Relaxed structures from a DFT study of Cl at the coincidence interface of Mo(110) with bcc Ta(110)

They can include metastable forms and reference structures, such as a clean host or a free molecule. Learned potentials proposed many of the starting structures, and made any amorphous part.

A periodic cell (ClMo54Ta32), relaxed in r2SCAN with the first 17 atoms held:
87
Lattice="8.1857 0 0 -2.7286 7.7175 0 -0.6268 1.2572 22.9193" pbc="T T T"
Ta 3.364 1.287 19.558
Ta 6.138 2.074 19.581
Ta 0.764 3.126 19.567
Ta 3.575 4.18 19.581
Ta -1.836 4.964 19.558
Ta 0.819 6.128 19.581
Ta 3.491 6.987 19.611
Ta -2.021 7.843 19.581
Mo 5.173 5.881 21.932
Mo 1.683 8.348 21.932
Mo 3.439 3.192 22.01
Mo 6.141 3.328 22.01
Mo -0.281 5.822 22.01
Mo 2.494 5.797 21.977
Mo -1.053 8.415 22.01
Mo 4.36 8.436 21.977
Mo 0.693 3.268 22.154
Mo 3.215 0.733 1.301
Mo 0.447 0.758 1.32
Mo 5.92 0.762 1.315
Mo 2.266 3.329 1.312
Mo 4.984 3.341 1.321
Mo -0.502 3.362 1.304
Mo -1.377 5.915 1.321
Mo 1.368 5.892 1.317
Mo 4.089 5.905 1.287
Mo 1.38 2.074 3.524
Mo 4.108 2.077 3.528
Mo 6.835 2.073 3.532
Mo 0.472 4.647 3.529
Mo 3.198 4.648 3.536
Mo 5.921 4.651 3.53
Mo -0.44 7.216 3.529
Mo 2.294 7.215 3.528
Mo 5.017 7.22 3.539
Mo 0.494 0.819 5.769
Mo 3.225 0.821 5.762
Mo 5.949 0.824 5.769
Mo -0.414 3.394 5.763
Mo 2.315 3.393 5.77
Mo 5.042 3.394 5.766
Mo -1.324 5.966 5.766
Mo 1.404 5.968 5.768
Mo 4.131 5.968 5.762
Mo 1.427 2.13 8.006
Mo 4.153 2.135 7.992
Mo 6.877 2.127 7.985
Mo 0.52 4.712 7.984
Mo 3.239 4.699 7.989
Mo 5.973 4.71 8.001
Mo -0.393 7.281 7.981
Mo 2.33 7.28 8.006
Mo 5.067 7.287 7.986
Mo 0.556 0.85 10.21
Mo 3.272 0.889 10.222
Mo 5.981 0.916 10.218
Mo -0.294 3.398 10.171
Mo 2.395 3.451 10.218
Mo 5.102 3.476 10.228
Mo -1.294 6.009 10.218
Mo 1.413 6.031 10.209
Mo 4.104 6.076 10.181
Cl 6.111 4.743 12.238
Ta 7.029 2.251 12.5
Ta 0.513 4.713 12.47
Ta 3.311 4.895 12.498
Ta 5.066 7.257 12.461
Ta 1.565 2.163 12.577
Ta 4.276 2.311 12.595
Ta -0.375 7.309 12.598
Ta 2.312 7.427 12.568
Ta 6.161 4.946 14.76
Ta 3.364 1.05 14.974
Ta 0.531 3.106 15.034
Ta 0.791 5.964 14.985
Ta 3.561 6.745 15.024
Ta -2.043 7.932 14.982
Ta 6.041 1.918 15.051
Ta 3.352 3.868 15.053
Ta -0.668 4.046 17.249
Ta 4.877 5.919 17.25
Ta 7.531 1.114 17.287
Ta 2.046 2.115 17.305
Ta 4.82 3.058 17.299
Ta 2.093 5.015 17.292
Ta -0.638 6.931 17.286
Ta 2.082 7.881 17.29

A periodic cell (ClMo54Ta32), relaxed in r2SCAN with the first 17 atoms held:
87
Lattice="8.1857 0 0 -2.7286 7.7175 0 -0.6268 1.2572 22.9193" pbc="T T T"
Ta 3.364 1.287 19.558
Ta 6.138 2.074 19.581
Ta 0.764 3.126 19.567
Ta 3.575 4.18 19.581
Ta -1.836 4.964 19.558
Ta 0.819 6.128 19.581
Ta 3.491 6.987 19.611
Ta -2.021 7.843 19.581
Mo 5.173 5.881 21.932
Mo 1.683 8.348 21.932
Mo 3.439 3.192 22.01
Mo 6.141 3.328 22.01
Mo -0.281 5.822 22.01
Mo 2.494 5.797 21.977
Mo -1.053 8.415 22.01
Mo 4.36 8.436 21.977
Mo 0.693 3.268 22.154
Mo 0.411 0.717 1.31
Mo 3.178 0.687 1.293
Mo 5.882 0.714 1.308
Mo -0.543 3.32 1.295
Mo 2.229 3.287 1.308
Mo 4.947 3.296 1.318
Mo 1.326 5.849 1.311
Mo -1.419 5.872 1.313
Mo 4.05 5.861 1.289
Mo 1.314 2.002 3.51
Mo 4.04 2.008 3.519
Mo 6.775 1.998 3.523
Mo 0.41 4.575 3.521
Mo 3.136 4.578 3.528
Mo 5.856 4.577 3.52
Mo -0.511 7.148 3.518
Mo 2.227 7.145 3.519
Mo 4.952 7.145 3.529
Mo 5.85 0.72 5.736
Mo 4.95 3.285 5.746
Mo -1.417 5.857 5.747
Mo 1.303 5.861 5.736
Mo 0.394 0.711 5.763
Mo 3.126 0.714 5.76
Mo -0.514 3.291 5.758
Mo 2.222 3.293 5.767
Mo 4.037 5.859 5.754
Mo 2.211 7.145 7.931
Mo 1.303 2 7.968
Mo 4.03 2.006 7.969
Mo 6.762 1.995 7.972
Mo 0.392 4.574 7.969
Mo 3.103 4.561 7.965
Mo 5.841 4.584 7.994
Mo -0.521 7.142 7.959
Mo 4.946 7.164 7.954
Mo 0.434 0.704 10.167
Mo 3.122 0.704 10.18
Mo 5.843 0.732 10.162
Mo 2.184 3.248 10.172
Mo -0.531 3.276 10.18
Mo 4.956 3.269 10.204
Mo -1.423 5.85 10.184
Mo 1.224 5.856 10.16
Cl 3.644 6.091 10.654
Ta 6.875 1.898 12.482
Ta 1.382 1.962 12.544
Ta 4.076 2.108 12.468
Mo 5.802 4.425 12.453
Ta 0.251 4.522 12.522
Ta 2.956 4.616 12.528
Ta 4.99 6.994 12.518
Ta -0.537 7.107 12.587
Ta 2.122 7.243 12.589
Ta -1.841 5.183 14.932
Ta 3.422 1.082 14.973
Ta 6.1 2.195 15.041
Ta 0.775 3.159 15.041
Ta 3.637 3.975 15.046
Ta 0.914 5.973 14.972
Ta 3.561 6.947 15.012
Ta -2.052 8.047 14.986
Ta 7.558 1.196 17.296
Ta 2.105 2.155 17.295
Ta 4.875 3.115 17.269
Ta -0.565 4.09 17.272
Ta 2.175 5.054 17.299
Ta 4.9 6.023 17.268
Ta -0.585 6.977 17.283
Ta 2.123 7.928 17.282

A periodic cell (ClMo54Ta32), relaxed in r2SCAN with the first 17 atoms held:
87
Lattice="8.1857 0 0 -2.7286 7.7175 0 -0.6268 1.2572 22.9193" pbc="T T T"
Ta 3.364 1.287 19.558
Ta 6.138 2.074 19.581
Ta 0.764 3.126 19.567
Ta 3.575 4.18 19.581
Ta -1.836 4.964 19.558
Ta 0.819 6.128 19.581
Ta 3.491 6.987 19.611
Ta -2.021 7.843 19.581
Mo 5.173 5.881 21.932
Mo 1.683 8.348 21.932
Mo 3.439 3.192 22.01
Mo 6.141 3.328 22.01
Mo -0.281 5.822 22.01
Mo 2.494 5.797 21.977
Mo -1.053 8.415 22.01
Mo 4.36 8.436 21.977
Mo 0.693 3.268 22.154
Mo 0.42 0.71 1.309
Mo 3.183 0.684 1.29
Mo 5.891 0.708 1.308
Mo -0.53 3.313 1.303
Mo 2.24 3.283 1.307
Mo 4.955 3.289 1.319
Mo 1.337 5.844 1.31
Mo -1.41 5.866 1.312
Mo 4.06 5.855 1.282
Mo 1.334 1.989 3.515
Mo 4.065 1.991 3.518
Mo 6.789 1.992 3.522
Mo 0.42 4.564 3.521
Mo 3.145 4.566 3.527
Mo 5.87 4.568 3.52
Mo -0.486 7.132 3.516
Mo 2.244 7.134 3.514
Mo 4.964 7.139 3.529
Mo 0.424 0.693 5.736
Mo 2.248 3.269 5.736
Mo 4.967 3.275 5.744
Mo -1.399 5.846 5.745
Mo 3.154 0.696 5.76
Mo 5.883 0.704 5.766
Mo -0.491 3.272 5.755
Mo 1.33 5.84 5.76
Mo 4.061 5.843 5.756
Mo 1.333 1.98 7.929
Mo 4.068 1.981 7.97
Mo 6.784 1.959 7.96
Mo 3.148 4.55 7.972
Mo 5.893 4.548 7.993
Mo 0.44 4.564 7.952
Mo -0.486 7.118 7.956
Mo 2.243 7.124 7.967
Mo 4.972 7.125 7.968
Mo 0.446 0.62 10.156
Mo 3.143 0.691 10.179
Mo 5.854 0.656 10.17
Mo 2.262 3.265 10.159
Mo 4.951 3.275 10.204
Mo -1.404 5.837 10.183
Mo 4.056 5.819 10.178
Mo 1.308 5.871 10.166
Cl -0.125 2.98 10.661
Ta 6.885 1.835 12.522
Ta 4.147 2.058 12.467
Ta 0.266 4.544 12.532
Mo 5.754 4.455 12.453
Ta 3.019 4.627 12.485
Ta 4.976 6.973 12.509
Ta 2.183 7.188 12.534
Ta 1.454 1.925 12.596
Ta -0.509 7.089 12.585
Ta -1.857 5.206 14.93
Ta 3.391 1.11 14.973
Ta 6.057 2.247 15.041
Ta 0.722 3.179 15.027
Ta 3.591 4.017 15.044
Ta 0.906 5.991 14.989
Ta 3.528 7.007 15.025
Ta -2.065 8.058 14.971
Ta 7.55 1.21 17.292
Ta 2.091 2.17 17.297
Ta 4.854 3.134 17.268
Ta -0.577 4.106 17.268
Ta 2.163 5.065 17.302
Ta 4.884 6.039 17.27
Ta -0.601 6.992 17.282
Ta 2.107 7.946 17.282

A periodic cell (ClMo54Ta32), relaxed in r2SCAN with the first 17 atoms held:
87
Lattice="8.1857 0 0 -2.7286 7.7175 0 -0.6268 1.2572 22.9193" pbc="T T T"
Ta 3.364 1.287 19.558
Ta 6.138 2.074 19.581
Ta 0.764 3.126 19.567
Ta 3.575 4.18 19.581
Ta -1.836 4.964 19.558
Ta 0.819 6.128 19.581
Ta 3.491 6.987 19.611
Ta -2.021 7.843 19.581
Mo 5.173 5.881 21.932
Mo 1.683 8.348 21.932
Mo 3.439 3.192 22.01
Mo 6.141 3.328 22.01
Mo -0.281 5.822 22.01
Mo 2.494 5.797 21.977
Mo -1.053 8.415 22.01
Mo 4.36 8.436 21.977
Mo 0.693 3.268 22.154
Mo 0.423 0.722 1.309
Mo 3.188 0.694 1.298
Mo 5.894 0.72 1.309
Mo -0.526 3.324 1.302
Mo 2.243 3.291 1.302
Mo 4.958 3.3 1.317
Mo -1.408 5.877 1.307
Mo 1.34 5.853 1.31
Mo 4.063 5.866 1.286
Mo 1.335 2.011 3.518
Mo 4.065 2.013 3.516
Mo 6.792 2.005 3.523
Mo 0.43 4.585 3.511
Mo 3.152 4.585 3.527
Mo 5.88 4.582 3.523
Mo -0.48 7.15 3.517
Mo 2.251 7.155 3.522
Mo 4.976 7.154 3.524
Mo 0.436 0.723 5.737
Mo 3.159 0.728 5.748
Mo 4.974 3.3 5.744
Mo 4.074 5.866 5.734
Mo 5.887 0.726 5.754
Mo -0.484 3.294 5.764
Mo 2.252 3.296 5.757
Mo -1.385 5.872 5.758
Mo 1.345 5.873 5.76
Mo 4.983 7.161 7.936
Mo 1.344 2.014 7.967
Mo 4.086 1.998 7.988
Mo 6.818 2.025 7.961
Mo 0.434 4.587 7.966
Mo 3.158 4.59 7.97
Mo 5.893 4.581 7.971
Mo 2.25 7.139 7.953
Mo -0.464 7.165 7.957
Mo 0.502 0.72 10.16
Mo 3.151 0.73 10.179
Mo -0.449 3.322 10.165
Mo 2.271 3.302 10.187
Mo 4.974 3.348 10.191
Mo -1.389 5.88 10.175
Mo 1.297 5.866 10.164
Mo 4.071 5.862 10.161
Cl 3.515 8.223 10.734
Mo 5.845 4.47 12.427
Ta 6.973 2.021 12.543
Ta 4.128 2.123 12.478
Ta 0.326 4.591 12.503
Ta 3.076 4.687 12.483
Ta 1.456 2.03 12.556
Ta 5.059 7.015 12.553
Ta -0.469 7.155 12.585
Ta 2.191 7.231 12.575
Ta -1.864 5.186 14.921
Ta 3.406 1.087 14.969
Ta 0.67 3.164 15.034
Ta 3.564 3.96 15.032
Ta 0.896 5.984 14.989
Ta 3.544 6.923 15.022
Ta -2.054 8.055 14.978
Ta 6.052 2.166 15.058
Ta 7.547 1.192 17.297
Ta 2.083 2.157 17.297
Ta 4.847 3.12 17.275
Ta -0.59 4.088 17.271
Ta 2.159 5.049 17.299
Ta 4.885 6.017 17.272
Ta -0.604 6.981 17.284
Ta 2.107 7.926 17.286

A periodic cell (ClMo54Ta32), relaxed in r2SCAN with the first 17 atoms held:
87
Lattice="8.1857 0 0 -2.7286 7.7175 0 -0.6268 1.2572 22.9193" pbc="T T T"
Ta 3.364 1.287 19.558
Ta 6.138 2.074 19.581
Ta 0.764 3.126 19.567
Ta 3.575 4.18 19.581
Ta -1.836 4.964 19.558
Ta 0.819 6.128 19.581
Ta 3.491 6.987 19.611
Ta -2.021 7.843 19.581
Mo 5.173 5.881 21.932
Mo 1.683 8.348 21.932
Mo 3.439 3.192 22.01
Mo 6.141 3.328 22.01
Mo -0.281 5.822 22.01
Mo 2.494 5.797 21.977
Mo -1.053 8.415 22.01
Mo 4.36 8.436 21.977
Mo 0.693 3.268 22.154
Mo 0.417 0.716 1.304
Mo 3.182 0.688 1.296
Mo 5.887 0.716 1.307
Mo -0.536 3.318 1.3
Mo 2.234 3.288 1.308
Mo 4.949 3.297 1.313
Mo -1.415 5.872 1.31
Mo 1.333 5.85 1.311
Mo 4.055 5.862 1.287
Mo 1.32 2.004 3.517
Mo 4.056 2.002 3.518
Mo 6.78 1.998 3.512
Mo 0.417 4.578 3.519
Mo 3.142 4.574 3.523
Mo 5.867 4.574 3.522
Mo -0.499 7.145 3.512
Mo 2.235 7.141 3.522
Mo 4.956 7.149 3.526
Mo 3.137 0.719 5.739
Mo 2.233 3.285 5.743
Mo -1.414 5.862 5.736
Mo 4.052 5.856 5.74
Mo 0.408 0.713 5.758
Mo 5.864 0.709 5.759
Mo -0.497 3.293 5.76
Mo 4.958 3.288 5.755
Mo 1.323 5.858 5.755
Mo -0.492 7.144 7.931
Mo 1.318 2.009 7.965
Mo 4.046 1.991 7.963
Mo 6.776 2 7.969
Mo 0.391 4.564 7.956
Mo 3.128 4.578 7.985
Mo 5.872 4.577 7.97
Mo 4.955 7.143 7.966
Mo 2.236 7.163 7.955
Mo 0.432 0.691 10.179
Mo 3.128 0.742 10.157
Mo 5.892 0.729 10.16
Mo -0.505 3.254 10.158
Mo 2.225 3.253 10.176
Mo 4.944 3.305 10.194
Mo -1.45 5.851 10.159
Mo 4.063 5.869 10.163
Cl 1.034 6.051 10.772
Ta 3.044 4.649 12.45
Ta 6.876 1.937 12.474
Ta 4.096 2.111 12.476
Mo 5.758 4.473 12.461
Ta 4.958 7.031 12.504
Ta 1.385 2.012 12.553
Ta 0.214 4.532 12.557
Ta -0.564 7.17 12.615
Ta 2.198 7.29 12.583
Ta -1.857 5.195 14.945
Ta 3.405 1.094 14.981
Ta 6.075 2.203 15.032
Ta 3.591 3.981 15.005
Ta 0.905 5.981 14.975
Ta 3.548 6.938 15.037
Ta -2.057 8.054 14.972
Ta 0.728 3.166 15.063
Ta 7.55 1.198 17.293
Ta 2.099 2.158 17.301
Ta 4.86 3.118 17.27
Ta -0.576 4.094 17.278
Ta 2.168 5.05 17.297
Ta 4.888 6.023 17.275
Ta -0.594 6.982 17.286
Ta 2.109 7.931 17.286

A periodic cell (ClMo54Ta32), relaxed in r2SCAN with the first 17 atoms held:
87
Lattice="8.1857 0 0 -2.7286 7.7175 0 -0.6268 1.2572 22.9193" pbc="T T T"
Ta 3.364 1.287 19.558
Ta 6.138 2.074 19.581
Ta 0.764 3.126 19.567
Ta 3.575 4.18 19.581
Ta -1.836 4.964 19.558
Ta 0.819 6.128 19.581
Ta 3.491 6.987 19.611
Ta -2.021 7.843 19.581
Mo 5.173 5.881 21.932
Mo 1.683 8.348 21.932
Mo 3.439 3.192 22.01
Mo 6.141 3.328 22.01
Mo -0.281 5.822 22.01
Mo 2.494 5.797 21.977
Mo -1.053 8.415 22.01
Mo 4.36 8.436 21.977
Mo 0.693 3.268 22.154
Mo 0.417 0.723 1.309
Mo 3.184 0.696 1.299
Mo 5.887 0.723 1.304
Mo -0.533 3.326 1.3
Mo 2.238 3.295 1.309
Mo 4.954 3.304 1.317
Mo -1.409 5.877 1.307
Mo 1.336 5.858 1.309
Mo 4.058 5.87 1.286
Mo 1.333 2.015 3.518
Mo 4.06 2.016 3.516
Mo 6.79 2.01 3.522
Mo 0.419 4.59 3.516
Mo 3.146 4.584 3.528
Mo 5.866 4.592 3.523
Mo -0.496 7.161 3.516
Mo 2.246 7.155 3.523
Mo 4.966 7.16 3.519
Mo 3.154 0.731 5.748
Mo -0.498 3.309 5.735
Mo 4.971 3.3 5.745
Mo 1.327 5.883 5.734
Mo 0.42 0.736 5.76
Mo 5.874 0.733 5.757
Mo 2.24 3.305 5.755
Mo -1.399 5.88 5.759
Mo 4.055 5.873 5.762
Mo 0.422 4.595 7.935
Mo 1.315 2.014 7.955
Mo 4.04 2.03 7.987
Mo 6.792 2.02 7.969
Mo 3.155 4.612 7.962
Mo 5.872 4.595 7.971
Mo -0.485 7.179 7.956
Mo 2.242 7.166 7.966
Mo 4.971 7.169 7.968
Mo 0.43 0.69 10.161
Mo 3.156 0.725 10.178
Mo 5.873 0.753 10.186
Mo -0.502 3.304 10.16
Mo 5.013 3.318 10.19
Mo -1.389 5.878 10.176
Mo 1.302 5.938 10.161
Mo 4.07 5.909 10.163
Cl 1.899 3.568 10.742
Mo 5.778 4.515 12.43
Ta 6.912 1.976 12.479
Ta 4.146 2.11 12.478
Ta 3.096 4.756 12.544
Ta 5.014 7.071 12.489
Ta 1.419 1.983 12.583
Ta 0.255 4.613 12.567
Ta -0.49 7.167 12.583
Ta 2.221 7.279 12.551
Ta -1.848 5.175 14.923
Ta 3.398 1.088 14.968
Ta 6.065 2.158 15.029
Ta 0.706 3.149 15.038
Ta 0.917 5.984 14.976
Ta 3.573 6.898 15.018
Ta -2.051 8.041 14.99
Ta 3.578 3.948 15.059
Ta 7.547 1.188 17.294
Ta 2.089 2.151 17.299
Ta 4.866 3.105 17.275
Ta -0.582 4.087 17.273
Ta 2.162 5.046 17.302
Ta 4.891 6.008 17.27
Ta -0.595 6.975 17.282
Ta 2.112 7.92 17.282

A periodic cell (ClMo54Ta32), relaxed in r2SCAN with the first 17 atoms held:
87
Lattice="8.1857 0 0 -2.7286 7.7175 0 -0.6268 1.2572 22.9193" pbc="T T T"
Ta 3.364 1.287 19.558
Ta 6.138 2.074 19.581
Ta 0.764 3.126 19.567
Ta 3.575 4.18 19.581
Ta -1.836 4.964 19.558
Ta 0.819 6.128 19.581
Ta 3.491 6.987 19.611
Ta -2.021 7.843 19.581
Mo 5.173 5.881 21.932
Mo 1.683 8.348 21.932
Mo 3.439 3.192 22.01
Mo 6.141 3.328 22.01
Mo -0.281 5.822 22.01
Mo 2.494 5.797 21.977
Mo -1.053 8.415 22.01
Mo 4.36 8.436 21.977
Mo 0.693 3.268 22.154
Mo 0.42 0.722 1.313
Mo 3.186 0.69 1.294
Mo 5.893 0.716 1.311
Mo -0.534 3.324 1.298
Mo 2.236 3.287 1.311
Mo 4.95 3.303 1.319
Mo -1.416 5.88 1.315
Mo 1.34 5.85 1.314
Mo 4.057 5.866 1.278
Mo 1.332 2.005 3.523
Mo 4.06 2.006 3.515
Mo 6.78 2.007 3.509
Mo 0.415 4.587 3.507
Mo 3.143 4.575 3.542
Mo 5.868 4.583 3.529
Mo -0.488 7.149 3.511
Mo 2.24 7.151 3.531
Mo 4.97 7.158 3.545
Mo 0.4 0.711 5.736
Mo -0.501 3.302 5.706
Mo 2.242 3.313 5.733
Mo 4.058 5.866 5.742
Mo 3.143 0.723 5.765
Mo 5.881 0.721 5.752
Mo 4.957 3.287 5.752
Mo -1.398 5.878 5.754
Mo 1.332 5.861 5.751
Mo 4.075 2.001 7.982
Mo 6.758 2.003 7.969
Mo 0.414 4.612 7.965
Mo 3.187 4.606 7.959
Mo 5.884 4.578 7.977
Mo -0.479 7.137 7.972
Mo 4.956 7.106 7.955
Mo 2.231 7.159 7.973
Cl 1.071 2.184 8.371
Mo 0.446 0.687 10.187
Mo 3.195 0.686 10.198
Mo 5.896 0.705 10.2
Mo -0.518 3.312 10.229
Mo 2.249 3.296 10.188
Mo 4.962 3.299 10.203
Mo -1.405 5.874 10.186
Mo 1.32 5.864 10.199
Mo 4.047 5.87 10.199
Mo 5.799 4.475 12.435
Ta 6.904 1.945 12.491
Ta 1.424 1.996 12.535
Ta 4.123 2.098 12.473
Ta 0.295 4.563 12.514
Ta 3.05 4.67 12.51
Ta 4.993 7.021 12.511
Ta 2.206 7.236 12.547
Ta -0.5 7.132 12.577
Ta -1.846 5.189 14.933
Ta 3.403 1.087 14.973
Ta 6.071 2.173 15.036
Ta 0.718 3.162 15.034
Ta 3.595 3.966 15.048
Ta 0.915 5.98 14.974
Ta 3.56 6.929 15.031
Ta -2.054 8.053 14.969
Ta 7.552 1.194 17.29
Ta 2.095 2.156 17.295
Ta 4.862 3.114 17.269
Ta -0.576 4.091 17.27
Ta 2.166 5.053 17.298
Ta 4.894 6.019 17.272
Ta -0.594 6.978 17.277
Ta 2.113 7.929 17.285

A periodic cell (ClMo55Ta32), relaxed in r2SCAN with the first 17 atoms held:
88
Lattice="8.1857 0 0 -2.7286 7.7175 0 -0.6268 1.2572 22.9193" pbc="T T T"
Ta 3.364 1.287 19.558
Ta 6.138 2.074 19.581
Ta 0.764 3.126 19.567
Ta 3.575 4.18 19.581
Ta -1.836 4.964 19.558
Ta 0.819 6.128 19.581
Ta 3.491 6.987 19.611
Ta -2.021 7.843 19.581
Mo 5.173 5.881 21.932
Mo 1.683 8.348 21.932
Mo 3.439 3.192 22.01
Mo 6.141 3.328 22.01
Mo -0.281 5.822 22.01
Mo 2.494 5.797 21.977
Mo -1.053 8.415 22.01
Mo 4.36 8.436 21.977
Mo 0.693 3.268 22.154
Mo 0.408 0.7 1.289
Mo 3.175 0.67 1.276
Mo 5.883 0.699 1.284
Mo -0.54 3.302 1.28
Mo 2.229 3.272 1.29
Mo 4.944 3.278 1.293
Mo 1.325 5.834 1.288
Mo 4.048 5.845 1.266
Mo -1.423 5.854 1.288
Mo 1.312 1.974 3.478
Mo 4.043 1.976 3.479
Mo 6.767 1.972 3.481
Mo 0.404 4.547 3.479
Mo 3.132 4.546 3.484
Mo 5.854 4.548 3.481
Mo -0.508 7.117 3.477
Mo 2.228 7.113 3.482
Mo 4.95 7.118 3.487
Mo 0.392 0.668 5.692
Mo 3.126 0.668 5.684
Mo 5.849 0.67 5.696
Mo -0.514 3.242 5.697
Mo 2.212 3.242 5.699
Mo 4.94 3.243 5.696
Mo -1.424 5.813 5.695
Mo 1.308 5.82 5.691
Mo 4.032 5.817 5.694
Mo 1.302 1.943 7.898
Mo 4.023 1.94 7.9
Mo 6.758 1.933 7.903
Mo 0.382 4.522 7.906
Mo 3.101 4.517 7.902
Mo 5.844 4.518 7.888
Mo -0.511 7.106 7.877
Mo 2.209 7.087 7.905
Mo 4.944 7.092 7.893
Mo 0.39 0.616 10.137
Mo 3.104 0.639 10.085
Mo 5.866 0.61 10.117
Mo -0.455 3.138 10.056
Mo 2.179 3.223 10.109
Mo 4.877 3.211 10.068
Mo 1.264 5.79 10.127
Mo 3.949 5.799 10.091
Mo -1.437 5.872 10.061
Cl 6.315 4.248 11.638
Ta 4.016 1.919 12.253
Ta 2.206 7.101 12.436
Ta 1.32 1.927 12.454
Ta 0.285 4.532 12.505
Ta 2.974 4.552 12.467
Ta 5.018 6.756 12.486
Ta 6.854 1.623 12.567
Ta -0.47 7.152 12.557
Mo 5.239 3.736 13.552
Ta 3.49 1.209 14.928
Ta 0.906 6.06 14.948
Ta -1.99 8.072 14.941
Ta 0.727 3.167 15.026
Ta 3.564 6.985 14.989
Ta -1.793 5.29 15.08
Ta 6.256 2.14 15.243
Ta 3.414 4.142 15.282
Ta 7.615 1.187 17.343
Ta 2.123 2.172 17.283
Ta -0.556 4.116 17.312
Ta 4.886 6.051 17.308
Ta -0.58 7.014 17.267
Ta 2.118 7.968 17.265
Ta 4.881 3.155 17.354
Ta 2.124 5.122 17.357

A periodic cell (Mo55Ta32), relaxed in r2SCAN with the first 17 atoms held:
87
Lattice="8.1857 0 0 -2.7286 7.7175 0 -0.6268 1.2572 22.9193" pbc="T T T"
Ta 3.364 1.287 19.558
Ta 6.138 2.074 19.581
Ta 0.764 3.126 19.567
Ta 3.575 4.18 19.581
Ta -1.836 4.964 19.558
Ta 0.819 6.128 19.581
Ta 3.491 6.987 19.611
Ta -2.021 7.843 19.581
Mo 5.173 5.881 21.932
Mo 1.683 8.348 21.932
Mo 3.439 3.192 22.01
Mo 6.141 3.328 22.01
Mo -0.281 5.822 22.01
Mo 2.494 5.797 21.977
Mo -1.053 8.415 22.01
Mo 4.36 8.436 21.977
Mo 0.693 3.268 22.154
Mo 0.418 0.719 1.31
Mo 3.184 0.692 1.298
Mo 5.89 0.718 1.309
Mo -0.531 3.321 1.301
Mo 2.237 3.29 1.309
Mo 4.955 3.298 1.318
Mo -1.41 5.874 1.313
Mo 1.336 5.852 1.31
Mo 4.058 5.864 1.287
Mo 1.33 2.005 3.519
Mo 4.058 2.008 3.521
Mo 6.786 2.003 3.523
Mo 0.421 4.581 3.521
Mo 3.147 4.579 3.527
Mo 5.869 4.581 3.524
Mo -0.492 7.149 3.516
Mo 2.242 7.148 3.523
Mo 4.966 7.151 3.528
Mo 0.418 0.72 5.756
Mo 3.15 0.719 5.76
Mo 5.876 0.719 5.756
Mo -0.492 3.294 5.756
Mo 2.238 3.293 5.757
Mo 4.967 3.292 5.755
Mo -1.398 5.867 5.758
Mo 1.332 5.865 5.755
Mo 4.058 5.866 5.755
Mo 1.329 2.007 7.98
Mo 4.055 2.002 7.978
Mo 6.786 2.006 7.984
Mo 0.419 4.582 7.981
Mo 3.148 4.577 7.985
Mo 5.879 4.583 7.985
Mo -0.486 7.154 7.967
Mo 2.24 7.151 7.98
Mo 4.971 7.152 7.982
Mo 0.438 0.702 10.19
Mo 3.15 0.721 10.189
Mo 5.883 0.715 10.194
Mo -0.479 3.285 10.188
Mo 2.231 3.296 10.194
Mo 4.973 3.301 10.207
Mo -1.401 5.86 10.186
Mo 1.305 5.875 10.192
Mo 4.045 5.871 10.188
Mo 5.804 4.476 12.442
Ta 6.9 1.946 12.483
Ta 1.419 1.996 12.539
Ta 4.122 2.097 12.473
Ta 0.293 4.562 12.507
Ta 3.055 4.666 12.486
Ta 5 7.029 12.494
Ta 2.203 7.234 12.535
Ta -0.495 7.136 12.576
Ta -1.85 5.192 14.936
Ta 3.402 1.087 14.978
Ta 6.064 2.182 15.038
Ta 0.709 3.162 15.032
Ta 3.585 3.969 15.041
Ta 0.914 5.981 14.971
Ta 3.559 6.935 15.017
Ta -2.055 8.054 14.97
Ta 7.55 1.195 17.289
Ta 2.092 2.157 17.295
Ta 4.859 3.116 17.27
Ta -0.578 4.093 17.269
Ta 2.165 5.055 17.295
Ta 4.89 6.022 17.269
Ta -0.596 6.98 17.276
Ta 2.113 7.928 17.281
